Relaxed point defects in Cd7ZnTe8 (F-43m)

Each is one defect in a periodic cell, named by the atoms that it adds and removes. Nearby atoms may have rearranged, and its site needn't be the most stable one. Unless it was free, the lattice is the bulk crystal's, which may come from another functional.

One interstitial Mn atom (Cd28MnTe32Zn4, charge +3, atomic moments summing to 3.9 μB), relaxed in r2SCAN+rVV10:
65
Lattice="0 12.9239 0 -12.9239 0 0 0 0 12.9239" pbc="T T T"
Cd -12.908 0.006 0.002
Zn -6.448 0.01 0.029
Cd -9.7 3.219 0.018
Zn -12.907 6.468 0.03
Cd -3.193 9.725 0.018
Te -8.022 1.537 1.543
Te -11.382 4.896 1.545
Te -1.523 8.035 1.54
Te -4.882 11.395 1.54
Te -1.61 1.621 1.627
Te -4.836 4.858 1.632
Te -8.054 8.075 1.643
Te -11.292 11.307 1.627
Cd -9.681 0.027 3.238
Cd -3.222 0.004 3.234
Cd -6.467 3.119 3.236
Cd -12.895 3.24 3.238
Cd -9.804 6.452 3.241
Mn -6.427 6.469 3.204
Cd -3.092 6.505 3.249
Cd -12.917 9.701 3.232
Cd -6.418 9.835 3.25
Te -11.392 1.529 4.902
Te -4.819 1.613 4.875
Te -1.606 4.824 4.873
Te -7.995 4.924 4.928
Te -4.908 8.014 4.938
Te -11.309 8.103 4.876
Te -8.098 11.317 4.876
Te -1.503 11.418 4.884
Zn -12.906 0.014 6.496
Cd -6.451 0.01 6.46
Cd -9.775 3.14 6.518
Cd -3.209 3.23 6.514
Cd -12.911 6.468 6.458
Cd -9.692 9.711 6.515
Cd -3.074 9.84 6.537
Zn -6.446 6.475 6.582
Te -1.538 1.547 8.026
Te -4.903 4.905 8.03
Te -8.015 8.019 8.031
Te -11.374 11.382 8.028
Te -8.061 1.614 8.085
Te -11.303 4.859 8.08
Te -1.605 8.067 8.083
Te -4.851 11.312 8.08
Cd -3.221 0.031 9.696
Cd -6.435 3.239 9.7
Cd -0.001 3.236 9.695
Cd -9.68 6.483 9.698
Cd -3.226 6.455 9.691
Cd -12.886 9.698 9.701
Cd -6.462 9.696 9.692
Cd -9.683 12.912 9.701
Te -11.308 1.612 11.307
Te -8.095 4.823 11.308
Te -4.809 8.109 11.305
Te -1.604 11.316 11.302
Te -4.932 1.541 11.384
Te -1.523 4.953 11.372
Te -11.376 7.984 11.385
Te -7.966 11.391 11.378
Cd -3.11 3.147 12.775
Cd -6.446 6.473 12.795
Cd -9.76 9.793 12.788

One interstitial Mn atom (Cd28MnTe32Zn4, charge +1, atomic moments summing to 3.7 μB), loosely relaxed in r2SCAN+rVV10:
65
Lattice="0 12.9239 0 -12.9239 0 0 0 0 12.9239" pbc="T T T"
Zn -0.015 6.426 0.016
Zn -6.432 12.91 0.017
Te -8.014 1.512 1.514
Te -11.362 4.88 1.517
Te -1.523 8.014 1.524
Te -8.041 8.051 1.539
Te -4.878 11.352 1.526
Te -1.596 1.598 1.597
Te -4.816 4.821 1.597
Te -11.293 11.294 1.606
Cd -6.461 3.155 3.139
Cd -9.679 6.459 3.121
Cd -6.436 9.671 3.142
Cd -12.868 3.196 3.201
Cd -3.157 6.468 3.157
Cd -12.905 9.673 3.211
Cd -9.669 12.918 3.213
Cd -3.196 12.886 3.197
Te -4.819 1.607 4.82
Te -8.045 4.84 4.828
Te -1.595 4.823 4.817
Te -11.263 8.044 4.808
Te -8.035 11.271 4.803
Te -11.372 1.503 4.895
Te -4.871 8.006 4.871
Te -1.525 11.353 4.879
Mn -5.502 5.439 5.501
Cd -9.673 3.138 6.433
Cd -12.869 6.428 6.417
Cd -3.142 9.671 6.437
Cd -9.79 9.809 6.398
Cd -6.416 12.883 6.418
Zn -0.015 12.911 6.432
Cd -3.137 3.155 6.462
Zn -6.852 6.851 6.852
Te -8.044 1.547 8.045
Te -1.512 1.512 8.015
Te -11.263 4.808 8.036
Te -4.828 4.841 8.044
Te -1.538 8.051 8.042
Te -4.802 11.27 8.037
Te -11.415 11.413 8.013
Te -8.293 8.296 8.294
Cd -6.432 3.139 9.674
Cd -12.902 3.221 9.665
Cd -3.122 6.459 9.678
Cd -12.882 9.688 9.693
Cd -9.687 12.905 9.686
Cd -3.212 12.919 9.67
Cd -9.792 6.408 9.793
Cd -6.398 9.808 9.792
Te -11.299 1.607 11.3
Te -8.035 4.807 11.264
Te -4.807 8.043 11.264
Te -1.606 11.294 11.293
Te -4.896 1.502 11.373
Te -1.518 4.88 11.363
Te -11.425 7.996 11.428
Te -8.013 11.414 11.415
Cd -9.663 3.22 12.903
Cd -3.201 3.195 12.868
Cd -6.416 6.427 12.871
Cd -9.692 9.688 12.883
Cd -3.21 9.672 12.905
Cd -12.905 12.905 12.905

One interstitial Mn atom (Cd28MnTe32Zn4, charge -1, atomic moments summing to 3.8 μB), loosely relaxed in r2SCAN+rVV10:
65
Lattice="0 12.9239 0 -12.9239 0 0 0 0 12.9239" pbc="T T T"
Cd -0.019 0.036 0.007
Zn -0.049 6.418 0.043
Zn -6.444 0.051 0.114
Cd -9.736 9.832 0.166
Te -8.058 1.578 1.547
Te -11.367 4.912 1.538
Te -1.567 8.051 1.508
Te -1.636 1.655 1.626
Te -4.849 4.857 1.584
Te -8.077 8.086 1.616
Te -4.889 11.38 1.572
Te -11.388 11.405 1.748
Cd -12.873 3.229 3.24
Cd -6.451 3.174 3.165
Cd -9.693 6.458 3.225
Cd -3.164 6.465 3.158
Cd -6.43 9.692 3.237
Cd -3.202 12.896 3.245
Cd -9.684 0.095 3.306
Cd -0.067 9.668 3.269
Te -4.835 1.604 4.845
Te -8.015 4.81 4.791
Te -1.602 4.842 4.842
Te -4.812 8.001 4.822
Te -11.303 8.086 4.853
Te -8.078 11.307 4.85
Te -11.404 1.557 4.994
Te -1.568 11.36 4.958
Zn -6.269 6.233 6.18
Cd -3.166 3.174 6.476
Cd -9.682 3.263 6.466
Cd -12.899 6.452 6.469
Cd -9.557 9.585 6.525
Cd -3.28 9.709 6.486
Cd -6.431 12.903 6.473
Zn -0.014 12.869 6.507
Te -7.785 7.72 7.642
Te -1.531 1.51 8.043
Te -4.846 4.849 7.971
Te -11.317 11.306 8.043
Te -8.078 1.604 8.082
Te -11.275 4.882 8.12
Te -1.618 8.08 8.079
Te -4.937 11.241 8.154
Cd -9.621 6.658 9.594
Cd -6.816 9.608 9.568
Cd -3.314 0.042 9.669
Cd -0.012 3.249 9.678
Cd -6.452 3.26 9.679
Cd -3.293 6.491 9.686
Cd -0.074 9.732 9.741
Cd -9.646 12.892 9.749
Mn -9.622 9.389 9.81
Te -8.11 4.904 11.245
Te -4.956 8.149 11.216
Te -11.318 1.622 11.302
Te -1.558 4.951 11.335
Te -1.684 11.373 11.324
Te -4.952 1.569 11.397
Te -8.005 11.455 11.532
Te -11.492 8.168 11.561
Cd -9.678 3.27 12.887
Cd -3.224 3.263 12.861
Cd -6.46 6.481 12.874
Cd -3.297 9.676 12.884

One interstitial Mn atom (Cd28MnTe32Zn4, atomic moments summing to 3.1 μB), loosely relaxed in r2SCAN+rVV10:
65
Lattice="0 12.9239 0 -12.9239 0 0 0 0 12.9239" pbc="T T T"
Zn -6.431 0.01 0.029
Zn -0.021 6.42 0.022
Te -8.002 1.535 1.533
Te -11.353 4.889 1.512
Te -1.513 8.022 1.514
Te -4.879 11.356 1.506
Te -1.594 1.582 1.594
Te -4.809 4.803 1.582
Te -8.047 8.037 1.565
Te -11.284 11.282 1.603
Cd -3.137 6.448 3.136
Cd -6.418 9.673 3.141
Cd -12.858 3.191 3.182
Cd -6.446 3.175 3.184
Cd -9.635 6.388 3.169
Cd -12.898 9.661 3.217
Cd -9.664 12.917 3.208
Cd -3.194 12.855 3.195
Te -4.81 1.571 4.811
Te -1.583 4.803 4.809
Te -11.253 8.025 4.8
Te -4.803 8.028 4.804
Te -8.04 11.261 4.805
Te -11.372 1.501 4.889
Te -7.985 4.852 4.889
Te -1.506 11.356 4.879
Mn -5.537 5.593 5.538
Zn -0.027 0.008 6.431
Cd -9.659 3.142 6.408
Cd -3.18 3.171 6.448
Cd -12.879 6.43 6.419
Cd -3.14 9.674 6.418
Cd -9.823 9.816 6.392
Cd -6.426 12.88 6.426
Zn -6.915 6.912 6.915
Te -1.529 1.533 8.005
Te -11.263 4.801 8.03
Te -4.884 4.852 7.985
Te -1.565 8.037 8.047
Te -4.805 11.26 8.04
Te -11.436 11.428 8.009
Te -8.049 1.55 8.051
Te -8.355 8.36 8.356
Cd -3.168 6.39 9.637
Cd -6.406 3.145 9.659
Cd -12.905 3.217 9.665
Cd -12.885 9.67 9.676
Cd -9.679 12.883 9.68
Cd -3.208 12.916 9.664
Cd -9.803 6.393 9.804
Cd -6.391 9.817 9.823
Te -11.289 1.601 11.291
Te -8.031 4.8 11.264
Te -4.8 8.025 11.255
Te -1.602 11.283 11.285
Te -4.889 1.501 11.372
Te -1.512 4.888 11.353
Te -11.434 7.994 11.434
Te -8.008 11.428 11.437
Cd -9.664 3.217 12.908
Cd -3.182 3.19 12.856
Cd -6.42 6.43 12.879
Cd -9.676 9.669 12.884
Cd -3.216 9.661 12.899
Cd -12.896 12.897 12.897

One interstitial Mn atom (Cd28MnTe32Zn4, charge +2, atomic moments summing to 4.5 μB), relaxed in r2SCAN+rVV10:
65
Lattice="0 12.9239 0 -12.9239 0 0 0 0 12.9239" pbc="T T T"
Cd -9.705 3.21 0.009
Zn -0.001 6.448 0.02
Cd -3.199 9.718 0.003
Zn -6.465 12.911 0.021
Te -8.026 1.53 1.535
Te -11.387 4.886 1.537
Te -1.532 8.026 1.528
Te -4.889 11.381 1.531
Te -1.615 1.618 1.62
Te -4.844 4.85 1.62
Te -8.064 8.068 1.626
Te -11.302 11.306 1.62
Cd -9.686 0.015 3.227
Cd -6.472 3.112 3.227
Cd -12.905 3.23 3.23
Cd -9.815 6.448 3.228
Mn -6.449 6.455 3.2
Cd -3.101 6.49 3.234
Cd -0.001 9.689 3.22
Cd -6.424 9.811 3.237
Cd -3.235 12.922 3.22
Te -11.404 1.513 4.893
Te -4.828 1.608 4.869
Te -1.61 4.821 4.863
Te -8.012 4.91 4.919
Te -4.914 7.999 4.932
Te -11.315 8.095 4.87
Te -8.094 11.309 4.86
Te -1.516 11.406 4.873
Cd -6.462 -0.001 6.452
Cd -9.799 3.12 6.515
Cd -3.214 3.221 6.499
Cd -12.922 6.459 6.452
Cd -9.695 9.706 6.497
Cd -3.093 9.825 6.526
Zn -12.921 12.918 6.489
Zn -6.463 6.455 6.568
Te -1.543 1.542 8.016
Te -4.907 4.898 8.019
Te -8.019 8.012 8.018
Te -11.376 11.373 8.019
Te -8.066 1.612 8.078
Te -11.308 4.856 8.077
Te -1.609 8.066 8.078
Te -4.854 11.311 8.076
Cd -3.224 0.023 9.689
Cd -6.442 3.232 9.69
Cd -0.008 3.226 9.687
Cd -9.686 6.478 9.689
Cd -3.235 6.452 9.68
Cd -12.895 9.694 9.694
Cd -6.467 9.686 9.681
Cd -9.696 12.911 9.689
Te -11.312 1.61 11.305
Te -8.102 4.816 11.299
Te -4.816 8.103 11.301
Te -1.607 11.314 11.297
Te -4.946 1.527 11.378
Te -1.54 4.939 11.363
Te -11.389 7.973 11.38
Te -7.982 11.379 11.364
Cd -3.128 3.131 12.77
Cd -6.456 6.461 12.784
Cd -9.782 9.786 12.779
Cd -12.92 0 12.917
